Relaxed crystal structures

BiMnO(PO4) (P21/c), relaxed in r2SCAN+U:
{"group": "P2_1/c", "cell": {"a": 5.37, "b": 11.371, "c": 7.634, "beta": 112.29}, "sites": [["Bi", "4e", 0.0643, 0.0969, 0.1861], ["Mn", "4e", 0.4432, 0.0896, 0.8119], ["P", "4e", 0.1867, 0.6501, 0.9795], ["O", "4e", 0.1198, 0.172, 0.5991], ["O", "4e", 0.2347, 0.0232, 0.9852], ["O", "4e", 0.27, 0.5783, 0.838], ["O", "4e", 0.2709, 0.5823, 0.1677], ["O", "4e", 0.3179, 0.727, 0.5078]]}

PbMnO4 (Pbcn), relaxed in r2SCAN+U:
{"group": "Pbcn", "cell": {"a": 4.722, "b": 11.854, "c": 4.921}, "sites": [["Mn", "4c", 0, 0.0638, 0.25], ["Pb", "4c", 0, 0.3327, 0.25], ["O", "8d", 0.2193, 0.1804, 0.1025], ["O", "8d", 0.2229, 0.0454, 0.5633]]}

NiMn3Ge4O16 (Immm), relaxed in r2SCAN+U:
{"group": "Immm", "cell": {"a": 6.188, "b": 6.223, "c": 11.499}, "sites": [["Ni", "2a", 0, 0, 0], ["Mn", "2c", 0.5, 0.5, 0], ["Mn", "4i", 0, 0, 0.2492], ["Ge", "4j", 0.5, 0, 0.1254], ["Ge", "4j", 0.5, 0, 0.376], ["O", "4e", 0.305, 0, 0], ["O", "4f", 0.1941, 0.5, 0], ["O", "8m", 0.3069, 0, 0.2508], ["O", "8l", 0, 0.1931, 0.1243], ["O", "8l", 0, 0.195, 0.3748]]}

MnTeO5 (P21/c), relaxed in r2SCAN+U:
{"group": "P2_1/n", "cell": {"a": 12.198, "b": 4.687, "c": 5.227, "beta": 103.31}, "sites": [["Mn", "4e", 0.1428, 0.2598, 0.2894], ["Te", "4e", 0.6366, 0.7693, 0.2891], ["O", "4e", 0.003, 0.0895, 0.2534], ["O", "4e", 0.1016, 0.4042, 0.9617], ["O", "4e", 0.6006, 0.9273, 0.9506], ["O", "4e", 0.2962, 0.4097, 0.3748], ["O", "4e", 0.7992, 0.9266, 0.3703]]}

Pb2MnO6 (P42/mnm), relaxed in r2SCAN+U:
{"group": "P4_2/mnm", "cell": {"a": 4.788, "c": 9.684}, "sites": [["Mn", "2a", 0, 0, 0], ["Pb", "4e", 0, 0, 0.3344], ["O", "4f", 0.2848, 0.2848, 0], ["O", "8j", 0.3177, 0.3177, 0.3492]]}

PbMn2Ti3O12 (P-421m), relaxed in r2SCAN+U:
{"group": "P-42_1m", "cell": {"a": 4.594, "c": 18.087}, "sites": [["Ti", "2c", 0, 0.5, 0.038], ["Pb", "2c", 0, 0.5, 0.2091], ["Mn", "2c", 0, 0.5, 0.3804], ["Ti", "2c", 0, 0.5, 0.5409], ["Ti", "2c", 0, 0.5, 0.7029], ["Mn", "2c", 0, 0.5, 0.8771], ["O", "4e", 0.3084, 0.8084, 0.0428], ["O", "4e", 0.3238, 0.8238, 0.2079], ["O", "4e", 0.2993, 0.7993, 0.3784], ["O", "4e", 0.3081, 0.8081, 0.5412], ["O", "4e", 0.3003, 0.8003, 0.6959], ["O", "4e", 0.2907, 0.7907, 0.8832]]}

Mn2Ti3SnO12 (P-421m), relaxed in r2SCAN:
{"group": "P-42_1m", "cell": {"a": 4.561, "c": 17.797}, "sites": [["Ti", "2c", 0, 0.5, 0.0387], ["Sn", "2c", 0, 0.5, 0.2085], ["Mn", "2c", 0, 0.5, 0.378], ["Ti", "2c", 0, 0.5, 0.5411], ["Ti", "2c", 0, 0.5, 0.7052], ["Mn", "2c", 0, 0.5, 0.8756], ["O", "4e", 0.308, 0.808, 0.0433], ["O", "4e", 0.3157, 0.8157, 0.2074], ["O", "4e", 0.2989, 0.7989, 0.3769], ["O", "4e", 0.3078, 0.8078, 0.5424], ["O", "4e", 0.304, 0.804, 0.7009], ["O", "4e", 0.2942, 0.7942, 0.8794]]}

Mn2Ti3SnO12 (P-421m), relaxed in r2SCAN+U:
{"group": "P-42_1m", "cell": {"a": 4.562, "c": 17.877}, "sites": [["Ti", "2c", 0, 0.5, 0.039], ["Sn", "2c", 0, 0.5, 0.2085], ["Mn", "2c", 0, 0.5, 0.3778], ["Ti", "2c", 0, 0.5, 0.5411], ["Ti", "2c", 0, 0.5, 0.7053], ["Mn", "2c", 0, 0.5, 0.8756], ["O", "4e", 0.3082, 0.8082, 0.0432], ["O", "4e", 0.3156, 0.8156, 0.2075], ["O", "4e", 0.2993, 0.7993, 0.3768], ["O", "4e", 0.3079, 0.8079, 0.5423], ["O", "4e", 0.3041, 0.8041, 0.7014], ["O", "4e", 0.2949, 0.7949, 0.8791]]}

Mn2Ti3SnO12 (P21), relaxed in r2SCAN+U:
{"group": "P2_1", "cell": {"a": 4.933, "b": 13.499, "c": 5.483, "beta": 89.94}, "sites": [["Mn", "2a", 0.2574, 0, 0.898], ["Mn", "2a", 0.7586, -0.0005, 0.606], ["Sn", "2a", 0.7352, 0.1641, 0.0872], ["Ti", "2a", 0.2769, 0.84, 0.4105], ["Ti", "2a", 0.7735, 0.8368, 0.0818], ["Ti", "2a", 0.234, 0.1659, 0.4369], ["O", "2a", 0.3944, 0.0843, 0.1361], ["O", "2a", 0.5996, 0.9144, 0.3748], ["O", "2a", 0.0982, 0.9136, 0.1271], ["O", "2a", 0.916, 0.0865, 0.3768], ["O", "2a", 0.937, 0.0746, 0.8499], ["O", "2a", 0.0861, 0.926, 0.6368], ["O", "2a", 0.5869, 0.9271, 0.8644], ["O", "2a", 0.4331, 0.076, 0.646], ["O", "2a", 0.5585, 0.2633, 0.8598], ["O", "2a", 0.4393, 0.7435, 0.6251], ["O", "2a", 0.9191, 0.7447, 0.8602], ["O", "2a", 0.0616, 0.2596, 0.6375]]}

Mn2Ti3SnO12 (C2/m), relaxed in r2SCAN+U:
{"group": "C2/m", "cell": {"a": 9.308, "b": 8.417, "c": 6.578, "beta": 131.68}, "sites": [["Mn", "4g", 0, 0.1593, 0], ["Ti", "2c", 0, 0, 0.5], ["Ti", "4h", 0, 0.3264, 0.5], ["Sn", "2b", 0, 0.5, 0], ["O", "4i", 0.1781, 0, 0.1474], ["O", "4i", 0.4729, 0, 0.6608], ["O", "8j", 0.0256, 0.1625, 0.3238], ["O", "8j", 0.1921, 0.3169, 0.1647]]}

Mn2Ti3SnO12 (Cmmm), relaxed in r2SCAN+U:
{"group": "Cmmm", "cell": {"a": 6.435, "b": 6.46, "c": 8.943}, "sites": [["Sn", "2a", 0, 0, 0], ["Mn", "4k", 0, 0, 0.3397], ["Ti", "4l", 0, 0.5, 0.1728], ["Ti", "2c", 0.5, 0, 0.5], ["O", "4g", 0.3134, 0, 0], ["O", "8o", 0.2999, 0, 0.3373], ["O", "8n", 0, 0.1967, 0.1805], ["O", "4j", 0, 0.1896, 0.5]]}
